Relaxed structures: Pnma BaCu2Se2(100) on Pm-3m BaSnO3(100)

2 cells of BaCu2Se2(100) on 5 of BaSnO3(100), with [010] along [010]; the film is strained by −1.2% and −4.1% in the plane and +3.2% along its normal. The learned potential PET-MAD placed the film on the substrate, for up to three pairs of terminations. DFT then relaxed up to 6 Å on each side of the interface, with the rest of the substrate held and the rest of the film rigid, and the same atoms of each slab alone.

The strained slab of Pnma BaCu2Se2(100) alone (20 Ba, 40 Cu and 40 Se atoms), relaxed in r2SCAN+rVV10:
100
Lattice="4.1233 0 0 0 20.6164 0 0 0 38.4" pbc="T T F"
Se 2.06 4.898 7.539
Cu 4.122 6.047 7.468
Se 2.061 15.207 7.538
Cu 4.122 16.356 7.468
Cu 4.118 0.269 7.873
Cu 4.118 10.576 7.871
Se 4.122 8.352 8.183
Se 4.122 18.661 8.182
Cu 2.062 2.797 8.571
Cu 2.062 13.106 8.569
Cu 2.06 7.091 8.675
Cu 2.061 17.4 8.675
Se 0 1.959 9.379
Se 4.123 12.267 9.377
Ba 4.122 4.897 10.387
Ba 2.061 9.955 10.38
Ba 4.122 15.205 10.386
Ba 2.061 20.262 10.381
Se 2.06 7.032 11.306
Se 2.061 17.34 11.306
Cu 4.121 1.958 12.052
Cu 4.121 12.267 12.055
Cu 4.122 7.758 12.334
Cu 4.122 18.066 12.334
Se 2.06 3.207 12.558
Se 2.06 13.515 12.558
Se 0.001 10.048 13.078
Se 0.001 20.356 13.078
Cu 2.06 5.488 13.337
Cu 2.06 15.796 13.337
Cu 2.062 0.98 13.619
Cu 2.062 11.288 13.619
Se 4.123 6.262 14.38
Se 4.123 16.571 14.38
Ba 4.122 3.283 15.275
Ba 2.06 8.438 15.27
Ba 4.122 13.591 15.275
Ba 2.06 18.746 15.27
Se 2.064 1.107 16.165
Se 2.064 11.415 16.165
Cu 0 6.137 16.928
Cu 0 16.446 16.928
Cu 0 0.332 17.21
Cu 0 10.64 17.21
Se 2.061 4.892 17.466
Se 2.061 15.2 17.466
Se 4.122 8.36 17.989
Se 4.122 18.668 17.989
Cu 2.06 2.612 18.248
Cu 2.06 12.921 18.248
Cu 2.061 7.115 18.528
Cu 2.061 17.424 18.528
Se 4.121 1.838 19.288
Se 4.121 12.146 19.288
Ba 4.122 4.816 20.193
Ba 2.061 9.969 20.172
Ba 4.122 15.124 20.193
Ba 2.061 20.277 20.172
Se 2.058 6.993 21.078
Se 2.058 17.301 21.078
Cu 4.12 1.959 21.836
Cu 4.12 12.267 21.836
Cu 4.122 7.769 22.117
Cu 4.122 18.077 22.117
Se 2.06 3.207 22.377
Se 2.06 13.515 22.377
Se 0.001 10.048 22.898
Se 0.001 20.356 22.898
Cu 2.06 5.488 23.157
Cu 2.06 15.796 23.157
Cu 2.062 0.98 23.438
Cu 2.062 11.288 23.438
Se 4.123 6.262 24.2
Se 4.123 16.571 24.2
Ba 4.122 3.283 25.095
Ba 2.06 8.438 25.089
Ba 4.122 13.591 25.095
Ba 2.06 18.746 25.089
Se 2.062 1.1 25.998
Se 2.062 11.408 25.998
Cu 0.002 6.127 26.693
Cu 0.002 16.435 26.693
Cu 0 0.438 27.102
Cu 0 10.747 27.102
Se 2.063 4.857 27.268
Se 2.063 15.165 27.268
Se 4.118 8.359 27.721
Se 4.118 18.667 27.721
Cu 2.057 2.552 28.087
Cu 2.057 12.86 28.087
Cu 2.051 7.028 28.445
Cu 2.051 17.336 28.445
Se 4.119 1.839 29.253
Se 4.119 12.147 29.253
Ba 2.058 9.822 29.822
Ba 2.058 20.131 29.822
Ba 4.117 4.942 29.943
Ba 4.117 15.25 29.943
Se 2.056 6.971 30.907
Se 2.056 17.279 30.907
